Relaxed structures from a DFT study of the step Si2H5* → SiH* + SiH4(g) (at two bonded surface atoms (Si-Si2H5 and Si-H)) on otherwise H-covered Si(110)

They can include metastable forms, forms that only their symmetry keeps from distorting, and reference structures, such as a clean host or a free molecule. Many lattices were held, and may come from another functional. Learned potentials proposed many of the starting structures, and made any amorphous part.

A slab (28 H and 62 Si atoms), relaxed in r2SCAN+rVV10 with the first 24 atoms held:
90
Lattice="11.5311 0 0 0 10.8716 0 0 0 24" pbc="T T F"
H 0 0.499 4.75
H 3.844 0.499 4.75
H 7.687 0.499 4.75
H 1.922 3.578 4.75
H 5.766 3.578 4.75
H 9.609 3.578 4.75
H 0 5.934 4.75
H 3.844 5.934 4.75
H 7.687 5.934 4.75
H 1.922 9.014 4.75
H 5.766 9.014 4.75
H 9.609 9.014 4.75
Si 0 1.359 5.967
Si 3.844 1.359 5.967
Si 7.687 1.359 5.967
Si 1.922 2.718 5.967
Si 5.766 2.718 5.967
Si 9.609 2.718 5.967
Si 0 6.795 5.967
Si 3.844 6.795 5.967
Si 7.687 6.795 5.967
Si 1.922 8.154 5.967
Si 5.766 8.154 5.967
Si 9.609 8.154 5.967
Si 0.002 -0.001 7.878
Si 3.846 0.001 7.879
Si 7.686 0.001 7.878
Si 1.925 4.078 7.877
Si 5.766 4.075 7.888
Si 9.609 4.077 7.878
Si 0.001 5.431 7.876
Si 3.846 5.434 7.878
Si 7.687 5.433 7.878
Si 1.924 9.513 7.879
Si 5.766 9.513 7.88
Si 9.609 9.514 7.878
Si 0.004 1.367 9.79
Si 3.848 1.361 9.797
Si 7.687 1.364 9.792
Si 1.927 2.722 9.795
Si 5.767 2.726 9.822
Si 9.61 2.72 9.797
Si 0 6.789 9.792
Si 3.846 6.792 9.797
Si 7.688 6.79 9.795
Si 1.921 8.147 9.792
Si 5.767 8.149 9.795
Si 9.611 8.149 9.79
Si 0.005 0.008 11.704
Si 1.923 4.077 11.716
Si 9.61 4.076 11.719
Si 0.001 5.435 11.716
Si 3.843 5.441 11.723
Si 7.692 5.44 11.722
Si 1.917 9.51 11.704
Si 5.77 9.505 11.713
Si 9.619 9.522 11.696
Si 3.842 10.856 11.702
Si 7.69 10.866 11.697
Si 5.765 4.085 11.759
Si 3.843 1.346 13.606
Si 0 1.366 13.62
Si 7.684 1.354 13.604
Si 1.926 2.701 13.618
Si 9.604 2.701 13.624
Si 0.005 6.812 13.619
Si 3.844 6.818 13.624
Si 7.717 6.829 13.614
Si 5.777 8.146 13.631
Si 1.922 8.156 13.62
Si 9.629 8.172 13.608
Si 5.76 2.696 13.669
H 0.003 0.487 14.829
H 3.835 0.482 14.827
H 7.692 0.465 14.805
H 1.923 3.574 14.83
H 9.592 3.573 14.84
H 3.822 5.946 14.838
H 11.525 5.945 14.838
H 7.775 5.967 14.829
H 1.916 9.034 14.83
H 5.776 9.028 14.839
H 9.629 9.045 14.821
Si 5.601 3.594 15.838
H 6.229 4.927 16.018
H 4.159 3.721 16.185
H 6.037 0.715 17.116
H 8.059 2.033 17.109
Si 6.59 2.077 17.321
H 6.326 2.494 18.722

A slab (28 H and 62 Si atoms), relaxed in rev-vdW-DF2 with the first 24 atoms held:
90
Lattice="11.5311 0 0 0 10.8716 0 0 0 24" pbc="T T F"
H 0 0.499 4.75
H 3.844 0.499 4.75
H 7.687 0.499 4.75
H 1.922 3.578 4.75
H 5.766 3.578 4.75
H 9.609 3.578 4.75
H 0 5.934 4.75
H 3.844 5.934 4.75
H 7.687 5.934 4.75
H 1.922 9.014 4.75
H 5.766 9.014 4.75
H 9.609 9.014 4.75
Si 0 1.359 5.967
Si 3.844 1.359 5.967
Si 7.687 1.359 5.967
Si 1.922 2.718 5.967
Si 5.766 2.718 5.967
Si 9.609 2.718 5.967
Si 0 6.795 5.967
Si 3.844 6.795 5.967
Si 7.687 6.795 5.967
Si 1.922 8.154 5.967
Si 5.766 8.154 5.967
Si 9.609 8.154 5.967
Si 0.001 0.002 7.89
Si 3.846 0.004 7.891
Si 7.686 0.004 7.889
Si 1.924 4.075 7.889
Si 5.765 4.072 7.9
Si 9.609 4.075 7.89
Si 0 5.434 7.888
Si 3.845 5.437 7.89
Si 7.687 5.436 7.89
Si 1.923 9.511 7.891
Si 5.766 9.51 7.892
Si 9.609 9.511 7.89
Si 0.004 1.366 9.813
Si 3.848 1.359 9.82
Si 7.686 1.363 9.813
Si 1.927 2.724 9.819
Si 5.766 2.729 9.845
Si 9.61 2.723 9.82
Si -0.001 6.787 9.816
Si 3.845 6.789 9.82
Si 7.687 6.787 9.819
Si 1.92 8.148 9.815
Si 5.767 8.15 9.817
Si 9.61 8.149 9.813
Si 0.004 0.013 11.737
Si 1.915 9.506 11.737
Si 5.769 9.501 11.747
Si 9.619 9.518 11.728
Si 3.841 10.858 11.734
Si 7.69 10.868 11.727
Si 1.923 4.074 11.751
Si 5.764 4.083 11.793
Si 9.61 4.073 11.754
Si 0.001 5.439 11.751
Si 3.842 5.445 11.759
Si 7.691 5.444 11.758
Si 7.683 1.347 13.649
Si 3.842 1.338 13.654
Si 11.53 1.361 13.671
Si 1.925 2.704 13.669
Si 5.759 2.698 13.716
Si 9.602 2.705 13.675
Si 0.004 6.808 13.672
Si 3.843 6.817 13.676
Si 7.718 6.826 13.666
Si 1.921 8.163 13.671
Si 5.777 8.152 13.684
Si 9.629 8.179 13.659
H 7.692 0.438 14.852
H 0.001 0.463 14.883
H 3.835 0.457 14.879
H 1.921 3.594 14.885
H 9.589 3.593 14.895
H 3.818 5.928 14.892
H 7.779 5.946 14.884
H 11.524 5.923 14.893
H 1.916 9.06 14.883
H 5.776 9.052 14.894
H 9.628 9.071 14.875
Si 5.595 3.602 15.894
H 6.228 4.945 16.073
H 4.14 3.727 16.239
H 6.034 0.695 17.145
H 8.072 2.025 17.147
Si 6.592 2.065 17.368
H 6.331 2.47 18.785

A slab (28 H and 62 Si atoms), relaxed in PBEsol with the first 24 atoms held:
90
Lattice="11.5311 0 0 0 10.8716 0 0 0 24" pbc="T T F"
H 0 0.499 4.75
H 3.844 0.499 4.75
H 7.687 0.499 4.75
H 1.922 3.578 4.75
H 5.766 3.578 4.75
H 9.609 3.578 4.75
H 0 5.934 4.75
H 3.844 5.934 4.75
H 7.687 5.934 4.75
H 1.922 9.014 4.75
H 5.766 9.014 4.75
H 9.609 9.014 4.75
Si 0 1.359 5.967
Si 3.844 1.359 5.967
Si 7.687 1.359 5.967
Si 1.922 2.718 5.967
Si 5.766 2.718 5.967
Si 9.609 2.718 5.967
Si 0 6.795 5.967
Si 3.844 6.795 5.967
Si 7.687 6.795 5.967
Si 1.922 8.154 5.967
Si 5.766 8.154 5.967
Si 9.609 8.154 5.967
Si 3.846 0.001 7.879
Si 7.687 0.001 7.879
Si 1.924 4.078 7.877
Si 5.766 4.074 7.888
Si 9.609 4.076 7.878
Si 0.001 5.431 7.875
Si 3.846 5.434 7.878
Si 7.687 5.433 7.878
Si 1.924 9.513 7.879
Si 5.766 9.513 7.879
Si 9.609 9.514 7.878
Si 0.001 10.87 7.878
Si 0.004 1.365 9.79
Si 3.848 1.361 9.797
Si 7.686 1.364 9.794
Si 1.926 2.72 9.794
Si 5.767 2.725 9.821
Si 9.61 2.719 9.797
Si -0.001 6.789 9.792
Si 3.845 6.792 9.795
Si 7.687 6.79 9.795
Si 1.92 8.146 9.792
Si 5.767 8.149 9.794
Si 9.611 8.149 9.791
Si 0.005 0.007 11.705
Si 1.923 4.076 11.715
Si 9.61 4.075 11.718
Si 0.001 5.435 11.715
Si 3.841 5.44 11.72
Si 7.692 5.44 11.722
Si 1.917 9.507 11.705
Si 5.769 9.505 11.712
Si 9.619 9.521 11.698
Si 3.841 10.855 11.701
Si 7.69 10.866 11.701
Si 5.764 4.086 11.755
Si 3.844 1.346 13.604
Si 0.002 1.365 13.62
Si 7.683 1.357 13.608
Si 1.928 2.701 13.618
Si 9.605 2.701 13.624
Si 0.004 6.809 13.619
Si 3.844 6.814 13.624
Si 7.713 6.827 13.616
Si 5.774 8.145 13.628
Si 1.923 8.153 13.622
Si 9.627 8.169 13.61
Si 5.759 2.699 13.664
H 0.004 0.478 14.84
H 3.837 0.474 14.837
H 7.687 0.47 14.83
H 1.93 3.581 14.843
H 3.832 5.927 14.846
H 11.524 5.933 14.847
H 7.757 5.955 14.844
H 1.917 9.039 14.842
H 5.772 9.034 14.847
H 9.628 9.051 14.834
H 9.597 3.58 14.851
Si 5.593 3.603 15.829
H 6.238 4.946 16.003
H 4.135 3.741 16.171
H 6.019 0.708 17.107
H 8.061 2.037 17.098
Si 6.578 2.083 17.313
H 6.315 2.502 18.729

A slab (24 H and 61 Si atoms), relaxed in r2SCAN+rVV10 with the first 24 atoms held:
85
Lattice="11.5311 0 0 0 10.8716 0 0 0 21" pbc="T T F"
H 0 0.499 4.75
H 3.844 0.499 4.75
H 7.687 0.499 4.75
H 1.922 3.578 4.75
H 5.766 3.578 4.75
H 9.609 3.578 4.75
H 0 5.934 4.75
H 3.844 5.934 4.75
H 7.687 5.934 4.75
H 1.922 9.014 4.75
H 5.766 9.014 4.75
H 9.609 9.014 4.75
Si 0 1.359 5.967
Si 3.844 1.359 5.967
Si 7.687 1.359 5.967
Si 1.922 2.718 5.967
Si 5.766 2.718 5.967
Si 9.609 2.718 5.967
Si 0 6.795 5.967
Si 3.844 6.795 5.967
Si 7.687 6.795 5.967
Si 1.922 8.154 5.967
Si 5.766 8.154 5.967
Si 9.609 8.154 5.967
Si 7.689 0 7.884
Si 1.92 4.08 7.878
Si 5.766 4.076 7.874
Si 9.61 4.07 7.885
Si 3.846 5.433 7.867
Si 7.69 5.433 7.879
Si 11.525 5.439 7.884
Si 1.919 9.516 7.88
Si 5.768 9.515 7.881
Si 9.608 9.515 7.876
Si 3.844 10.868 7.878
Si 11.53 10.869 7.876
Si 0.014 1.345 9.8
Si 3.848 1.343 9.802
Si 7.686 1.35 9.811
Si 1.928 2.707 9.784
Si 5.771 2.705 9.781
Si 9.615 2.702 9.804
Si 3.841 6.816 9.763
Si 7.688 6.8 9.792
Si 11.517 6.811 9.799
Si 1.914 8.157 9.801
Si 5.772 8.164 9.806
Si 9.594 8.18 9.808
Si 3.85 5.399 11.623
Si 1.91 4.067 11.695
Si 5.767 4.071 11.681
Si 9.609 4.075 11.71
Si 7.692 5.434 11.702
Si 11.53 5.435 11.703
Si 5.771 9.506 11.748
Si 9.593 9.568 11.721
Si 0.016 10.86 11.728
Si 3.843 10.857 11.733
Si 7.652 0.065 11.789
Si 1.943 9.472 11.752
Si 3.937 6.706 13.54
Si 3.832 1.396 13.604
Si 11.492 1.372 13.622
Si 1.886 2.704 13.607
Si 9.581 2.738 13.64
Si 0.015 6.784 13.624
Si 7.779 6.804 13.608
Si 5.823 8.09 13.646
Si 9.662 8.183 13.598
Si 7.575 1.516 13.688
Si 5.63 2.9 13.705
Si 1.988 8.046 13.661
H 3.895 5.572 14.744
H 3.844 0.549 14.838
H 11.514 0.506 14.84
H 1.883 3.594 14.807
H 9.658 3.635 14.833
H 11.482 5.911 14.834
H 7.893 5.951 14.821
H 9.644 9.023 14.834
H 7.577 0.636 14.897
H 2.04 8.901 14.885
H 5.74 8.929 14.88
Si 4.875 4.353 15.518
H 6.072 5.271 15.579

A slab (24 H and 61 Si atoms), relaxed in rev-vdW-DF2 with the first 24 atoms held:
85
Lattice="11.5311 0 0 0 10.8716 0 0 0 21" pbc="T T F"
H 0 0.499 4.75
H 3.844 0.499 4.75
H 7.687 0.499 4.75
H 1.922 3.578 4.75
H 5.766 3.578 4.75
H 9.609 3.578 4.75
H 0 5.934 4.75
H 3.844 5.934 4.75
H 7.687 5.934 4.75
H 1.922 9.014 4.75
H 5.766 9.014 4.75
H 9.609 9.014 4.75
Si 0 1.359 5.967
Si 3.844 1.359 5.967
Si 7.687 1.359 5.967
Si 1.922 2.718 5.967
Si 5.766 2.718 5.967
Si 9.609 2.718 5.967
Si 0 6.795 5.967
Si 3.844 6.795 5.967
Si 7.687 6.795 5.967
Si 1.922 8.154 5.967
Si 5.766 8.154 5.967
Si 9.609 8.154 5.967
Si 3.844 0 7.891
Si 7.689 0.002 7.897
Si 11.53 0.001 7.89
Si 1.92 4.078 7.891
Si 5.766 4.074 7.888
Si 9.611 4.066 7.899
Si 3.845 5.436 7.88
Si 7.69 5.436 7.892
Si 11.525 5.443 7.897
Si 1.919 9.513 7.893
Si 5.768 9.512 7.894
Si 9.608 9.511 7.89
Si 0.015 1.344 9.824
Si 3.849 1.342 9.826
Si 7.686 1.348 9.835
Si 1.928 2.71 9.81
Si 5.771 2.709 9.806
Si 9.616 2.704 9.83
Si 3.841 6.815 9.788
Si 7.688 6.796 9.817
Si 11.515 6.807 9.825
Si 1.912 8.159 9.825
Si 5.774 8.166 9.831
Si 9.593 8.181 9.833
Si 1.91 4.063 11.735
Si 5.768 4.065 11.723
Si 9.609 4.07 11.75
Si 3.85 5.401 11.66
Si 7.691 5.437 11.739
Si 11.529 5.439 11.742
Si 7.652 0.07 11.825
Si 1.941 9.47 11.787
Si 5.772 9.504 11.783
Si 9.592 9.567 11.755
Si 0.016 10.865 11.763
Si 3.842 10.859 11.767
Si 3.935 6.712 13.588
Si 3.835 1.388 13.654
Si 11.492 1.365 13.676
Si 7.574 1.51 13.743
Si 1.888 2.704 13.661
Si 9.58 2.741 13.697
Si 0.014 6.783 13.679
Si 7.78 6.801 13.661
Si 1.985 8.056 13.715
Si 5.825 8.1 13.7
Si 9.661 8.191 13.651
Si 5.631 2.904 13.765
H 3.891 5.572 14.798
H 3.845 0.519 14.889
H 11.514 0.478 14.895
H 1.885 3.612 14.865
H 9.658 3.657 14.891
H 7.895 5.93 14.876
H 11.479 5.892 14.892
H 2.039 8.93 14.94
H 5.741 8.957 14.936
H 9.642 9.05 14.889
H 7.576 0.607 14.952
Si 4.862 4.346 15.601
H 6.075 5.268 15.655

A slab (24 H and 61 Si atoms), relaxed in PBEsol with the first 24 atoms held:
85
Lattice="11.5311 0 0 0 10.8716 0 0 0 21" pbc="T T F"
H 0 0.499 4.75
H 3.844 0.499 4.75
H 7.687 0.499 4.75
H 1.922 3.578 4.75
H 5.766 3.578 4.75
H 9.609 3.578 4.75
H 0 5.934 4.75
H 3.844 5.934 4.75
H 7.687 5.934 4.75
H 1.922 9.014 4.75
H 5.766 9.014 4.75
H 9.609 9.014 4.75
Si 0 1.359 5.967
Si 3.844 1.359 5.967
Si 7.687 1.359 5.967
Si 1.922 2.718 5.967
Si 5.766 2.718 5.967
Si 9.609 2.718 5.967
Si 0 6.795 5.967
Si 3.844 6.795 5.967
Si 7.687 6.795 5.967
Si 1.922 8.154 5.967
Si 5.766 8.154 5.967
Si 9.609 8.154 5.967
Si 1.92 4.08 7.879
Si 5.766 4.077 7.872
Si 9.611 4.068 7.886
Si 3.845 5.434 7.867
Si 7.691 5.434 7.88
Si 11.524 5.441 7.885
Si 1.919 9.516 7.88
Si 5.768 9.515 7.882
Si 9.609 9.513 7.877
Si 3.844 10.868 7.878
Si 7.691 10.87 7.883
Si 11.53 10.87 7.877
Si 0.016 1.342 9.803
Si 3.849 1.341 9.803
Si 7.688 1.346 9.811
Si 1.928 2.705 9.786
Si 5.773 2.7 9.772
Si 9.617 2.699 9.804
Si 3.84 6.821 9.761
Si 7.689 6.801 9.793
Si 11.515 6.813 9.8
Si 1.912 8.161 9.802
Si 5.774 8.165 9.808
Si 9.593 8.185 9.814
Si 3.85 5.393 11.611
Si 1.91 4.064 11.697
Si 5.77 4.069 11.666
Si 9.61 4.075 11.708
Si 0 5.435 11.702
Si 7.692 5.435 11.702
Si 9.588 9.576 11.727
Si 0.019 10.861 11.735
Si 3.845 10.855 11.734
Si 7.647 0.074 11.798
Si 1.944 9.469 11.758
Si 5.773 9.503 11.752
Si 3.947 6.686 13.536
Si 3.837 1.396 13.603
Si 11.49 1.378 13.628
Si 1.892 2.704 13.613
Si 9.578 2.745 13.64
Si 0.017 6.783 13.622
Si 7.782 6.799 13.613
Si 5.824 8.083 13.648
Si 9.664 8.182 13.6
Si 7.563 1.536 13.69
Si 5.618 2.921 13.697
Si 1.998 8.032 13.658
H 1.915 3.6 14.827
H 9.658 3.656 14.839
H 3.812 5.543 14.767
H 7.884 5.937 14.84
H 11.477 5.899 14.842
H 3.854 0.546 14.85
H 11.507 0.504 14.857
H 7.561 0.65 14.912
H 2.057 8.89 14.897
H 5.732 8.926 14.894
H 9.649 9.025 14.851
Si 4.864 4.398 15.485
H 6.041 5.372 15.469
